Relaxed surfaces of TlCl (Fm-3m)

Miller indices refer to the conventional cell with roughly a = 6.3 Å. A slab's termination, or an adsorbate's site, needn't be the most stable one. Unless it was free, the lattice is the bulk crystal's, which may come from another functional.

A (100) slab (5 Cl and 5 Tl atoms), relaxed in r2SCAN+rVV10:
10
Lattice="4.4993 0 0 0 4.4993 0 0 0 27.126" pbc="T T F"
Tl 0 0 7.21
Cl 2.25 2.25 7.338
Cl 0 0 10.259
Tl 2.25 2.25 10.371
Tl 0 0 13.563
Cl 2.25 2.25 13.563
Tl 2.25 2.25 16.755
Cl 0 0 16.867
Cl 2.25 2.25 19.788
Tl 0 0 19.916

A (210) slab (11 Cl and 11 Tl atoms), relaxed in r2SCAN+rVV10:
22
Lattice="6.363 0 0 -3.1815 7.1141 0 0 0 28.6281" pbc="T T F"
Tl 0 4.278 7.239
Cl 3.182 4.289 7.534
Cl 0 6.886 8.583
Tl 3.182 7.035 8.627
Cl 0 3.021 9.924
Tl 3.182 2.704 10.04
Cl 3.182 5.665 11.355
Tl 0 5.732 11.5
Tl 0 1.459 12.803
Cl 3.182 1.382 13.113
Cl 0 4.268 14.314
Tl 3.182 4.268 14.314
Cl 0 0.04 15.516
Tl 0 7.077 15.826
Tl 0 2.804 17.128
Cl 3.182 2.872 17.273
Tl 3.182 5.832 18.588
Cl 0 5.516 18.704
Tl 3.182 1.502 20.001
Cl 0 1.651 20.045
Cl 3.182 4.248 21.094
Tl 0 4.259 21.389

A (100) slab (7 Cl and 7 Tl atoms), relaxed in r2SCAN+rVV10 with the first 2 atoms held:
14
Lattice="4.4993 0 0 0 4.4993 0 0 0 33.489" pbc="T T F"
Cl 0 0 16.745
Tl 2.25 2.25 16.745
Tl 0 0 7.166
Cl 2.25 2.25 7.387
Cl 0 0 10.183
Tl 2.25 2.25 10.399
Tl 0 0 13.53
Cl 2.25 2.25 13.637
Cl 2.25 2.25 19.852
Tl 0 0 19.959
Tl 2.25 2.25 23.09
Cl 0 0 23.306
Cl 2.25 2.25 26.102
Tl 0 0 26.323
